Relaxed structures from a DFT study of the aqueous equilibrium [Ni(H2O)6]²⁺ + C6H12NO4⁻ ⇌ [Ni(C6H12NO4)(H2O)2]⁺ + 4 H2O; ligand, in any protonation state: bicinate

They can include metastable forms and fragments. Learned potentials proposed many of the starting structures.

A dissolved species (6 C, 18 H, 1 N, 1 Ni and 7 O atoms, charge +1, triplet), relaxed in B3LYP-D4 in a continuum of water:
33
pbc="F F F"
Ni 0.494 -1.143 -0.328
N 0.043 0.886 0.281
C -1.212 1.574 -0.151
C -2.534 0.874 0.088
O -2.71 -0.226 -0.825
C 1.172 1.683 -0.288
C 2.496 0.954 -0.287
O 2.286 -0.272 -1.011
C 0.12 0.825 1.759
C 1.016 -0.287 2.307
O 1.261 -1.277 1.535
O 1.415 -0.199 3.482
H -1.122 1.773 -1.227
H -1.258 2.553 0.358
H -2.637 0.509 1.123
H -3.328 1.615 -0.087
H 0.911 1.914 -1.329
H 1.273 2.637 0.257
H 2.866 0.735 0.725
H 3.247 1.569 -0.805
H 0.434 1.796 2.177
H -0.881 0.607 2.158
O 1.318 -3.01 -0.896
O -0.417 -0.978 -2.213
O -1.244 -2.124 0.314
H -3.654 -0.357 -1.002
H 3.054 -0.858 -0.915
H 0.742 -3.519 -1.489
H 1.48 -3.596 -0.139
H 0.009 -0.317 -2.781
H -1.325 -0.643 -2.05
H -1.316 -2.117 1.282
H -1.999 -1.582 -0.022

A dissolved species (6 C, 16 H, 1 N, 1 Ni and 6 O atoms, charge +1, triplet), relaxed in B3LYP-D4 in a continuum of water:
30
pbc="F F F"
Ni 0.632 -0.803 -0.534
N -0.495 0.646 0.471
C -0.625 0.128 1.853
C 0.726 -0.327 2.379
O 1.276 -1.267 1.431
C -1.778 0.699 -0.268
C -1.526 0.798 -1.763
O -0.65 -0.289 -2.14
C 0.251 1.926 0.411
C 1.59 1.842 -0.327
O 1.929 0.71 -0.817
O 2.276 2.877 -0.413
H -1.319 -0.723 1.828
H -1.044 0.892 2.529
H 1.421 0.517 2.496
H 0.599 -0.816 3.356
H -2.392 1.557 0.056
H -2.333 -0.221 -0.043
H -2.477 0.713 -2.308
H -1.049 1.753 -2.031
H 0.451 2.302 1.425
H -0.355 2.698 -0.085
O -0.652 -2.472 -0.304
O 1.924 -2.107 -1.525
H 2.493 -1.678 -2.186
H -1.528 -2.342 -0.701
H -0.823 -2.707 0.623
H 2.229 -1.37 1.578
H 1.489 -2.839 -1.991
H -0.238 -0.099 -2.998

A dissolved species (6 C, 18 H, 1 N, 1 Ni and 7 O atoms, charge +1, triplet), relaxed in B3LYP-D4 in a continuum of water:
33
pbc="F F F"
Ni -0.148 0.492 -1.141
N 0.416 -0.504 0.69
C -0.275 -0.221 1.984
C -1.788 -0.307 2.026
O -2.388 0.822 1.361
C 1.843 -0.102 0.884
C 2.62 0.043 -0.404
O 1.899 0.993 -1.211
C 0.306 -1.94 0.344
C 0.483 -2.253 -1.143
O 0.287 -1.298 -1.971
O 0.758 -3.421 -1.471
H 0.015 0.791 2.297
H 0.119 -0.921 2.742
H -2.083 -0.296 3.086
H -2.169 -1.239 1.579
H 1.837 0.873 1.389
H 2.351 -0.823 1.545
H 3.624 0.432 -0.179
H 2.729 -0.906 -0.949
H 1.013 -2.542 0.937
H -0.707 -2.288 0.592
O -0.636 2.315 -0.212
O -0.437 1.392 -3.03
O -2.192 -0.005 -1.155
H -3.248 1.018 1.763
H 2.259 1.009 -2.113
H -1.277 2.09 0.497
H 0.122 2.719 0.24
H -0.16 2.322 -3.07
H 0.047 0.95 -3.747
H -2.559 0.331 -0.302
H -2.658 0.476 -1.857

A dissolved species (6 C, 16 H, 1 N, 1 Ni and 6 O atoms, charge +1, triplet), relaxed in B3LYP-D4 in a continuum of water:
30
pbc="F F F"
Ni -1.05 0.261 0.22
N 0.941 -0.196 -0.23
C 1.442 0.994 -0.956
C 0.463 1.406 -2.042
O -0.836 1.573 -1.43
C 1.579 -0.402 1.091
C 0.736 -1.326 1.952
O -0.605 -0.79 2.004
C 0.95 -1.42 -1.066
C -0.439 -1.997 -1.354
O -1.452 -1.38 -0.874
O -0.511 -3.033 -2.04
H 1.554 1.809 -0.228
H 2.429 0.8 -1.409
H 0.784 2.356 -2.494
H 0.392 0.645 -2.834
H 1.67 0.579 1.576
H 2.592 -0.827 0.983
H 0.699 -2.345 1.539
H 1.155 -1.374 2.968
H 1.433 -1.219 -2.033
H 1.547 -2.208 -0.586
O -0.652 1.987 1.382
O -3.089 0.592 0.519
H -1.528 1.551 -2.108
H -1.227 -1.482 2.28
H -0.921 1.9 2.31
H -1.092 2.789 1.057
H -3.328 0.961 1.385
H -3.635 -0.204 0.417

A dissolved species with 12 outer waters (6 C, 40 H, 1 N, 1 Ni and 18 O atoms, charge +1, triplet), relaxed in B3LYP-D4 in a continuum of water:
66
pbc="F F F"
Ni 0.593 0.323 -0.296
N 2.602 -0.051 -0.8
C 2.949 1.047 -1.732
C 1.871 1.194 -2.795
O 0.602 1.337 -2.142
C 3.316 0.007 0.495
C 2.614 -0.864 1.525
O 1.229 -0.48 1.58
C 2.702 -1.382 -1.439
C 1.37 -2.106 -1.606
O 0.315 -1.519 -1.176
O 1.376 -3.222 -2.158
H 3.024 1.972 -1.147
H 3.924 0.865 -2.216
H 2.082 2.082 -3.41
H 1.845 0.315 -3.46
H 3.316 1.052 0.831
H 4.366 -0.319 0.389
H 2.681 -1.931 1.265
H 3.083 -0.718 2.51
H 3.156 -1.297 -2.437
H 3.366 -2.041 -0.861
O 0.89 2.25 0.505
O -1.433 0.389 0.194
H -0.143 1.169 -2.79
H 0.675 -1.22 1.971
H 0.911 2.222 1.489
H 0.112 2.823 0.294
H -1.621 0.901 1.03
H -1.737 -0.54 0.35
O -1.833 -2.302 0.38
H -1.072 -2.3 -0.239
H -2.613 -2.553 -0.171
O -1.863 1.928 2.34
H -1.015 1.878 2.837
H -2.588 1.704 2.97
O 0.722 1.685 3.196
H 1.341 1.888 3.936
H 0.979 0.812 2.829
O -1.472 0.944 -3.749
H -1.626 -0.025 -3.648
H -2.091 1.351 -3.1
O -3.782 -2.78 -1.504
H -3.156 -2.362 -2.147
H -4.535 -2.172 -1.451
O -2.807 1.974 -1.568
H -3.766 1.914 -1.444
H -2.417 1.301 -0.958
O -1.784 -1.704 -3.054
H -1.105 -1.599 -2.35
H -1.434 -2.463 -3.578
O -1.442 3.715 0.23
H -1.952 3.274 -0.482
H -1.727 3.239 1.041
O 2.405 2.347 5.277
H 2.427 1.682 5.984
H 3.332 2.445 5.008
O -0.275 -2.393 2.604
H -0.716 -2.08 3.409
H -0.987 -2.463 1.925
O -0.451 -3.876 -4.106
H 0.192 -3.735 -3.37
H -0.89 -4.715 -3.901
O -3.985 1.324 3.999
H -4.24 0.389 3.946
H -3.81 1.474 4.942

A dissolved species with 12 outer waters (6 C, 42 H, 1 N, 1 Ni and 19 O atoms, charge +1, triplet), relaxed in B3LYP-D4 in a continuum of water:
69
pbc="F F F"
Ni 0.603 0.333 -0.087
N 0.515 2.515 0.222
C -0.626 3.34 -0.282
C -2.035 2.922 0.094
O -2.388 1.705 -0.566
C 1.738 3.033 -0.462
C 2.903 2.066 -0.445
O 2.431 0.84 -1.019
C 0.638 2.646 1.688
C 1.412 1.521 2.365
O 1.502 0.409 1.748
O 1.862 1.723 3.512
H -0.558 3.349 -1.377
H -0.481 4.38 0.063
H -2.161 2.807 1.184
H -2.707 3.731 -0.233
H 1.469 3.217 -1.509
H 2.041 3.995 -0.016
H 3.294 1.882 0.566
H 3.719 2.478 -1.058
H 1.076 3.619 1.966
H -0.365 2.601 2.138
O 1.106 -1.712 -0.257
O -0.474 0.361 -1.902
O -1.194 -0.163 0.843
H -3.373 1.561 -0.612
H 3.098 0.095 -0.91
H 0.501 -2.303 -0.769
H 1.128 -2.078 0.667
H 0.077 0.782 -2.612
H -1.231 0.96 -1.7
H -1.222 -0.086 1.836
H -1.836 0.485 0.457
O 5.091 -2.245 -2.968
H 5.064 -3.209 -3.077
H 4.701 -1.898 -3.786
O -4.914 0.901 -0.732
H -4.681 -0.025 -1.008
H -5.45 1.258 -1.456
O 3.831 -1.336 -0.679
H 2.948 -1.756 -0.604
H 4.237 -1.691 -1.504
O -1.926 -1.627 -3.134
H -1.38 -0.884 -2.777
H -1.889 -1.549 -4.099
O -1.364 -3.056 3.008
H -1.686 -3.833 3.489
H -1.789 -3.078 2.113
O 1.268 -2.306 2.376
H 1.32 -1.333 2.469
H 0.373 -2.564 2.685
O -4.148 -1.625 -1.418
H -3.643 -2.014 -0.669
H -3.477 -1.583 -2.134
O -0.609 -3.393 -1.558
H -1.068 -2.902 -2.283
H -0.297 -4.228 -1.937
O -1.429 -0.322 3.518
H -0.633 -0.213 4.089
H -1.534 -1.297 3.465
O 0.853 -0.206 5.145
H 1.361 0.444 4.601
H 1.287 -1.058 4.981
O -2.324 -2.631 0.494
H -1.91 -1.736 0.578
H -1.754 -3.085 -0.165
O 1.429 1.304 -3.559
H 1.688 0.653 -4.229
H 1.991 1.111 -2.775
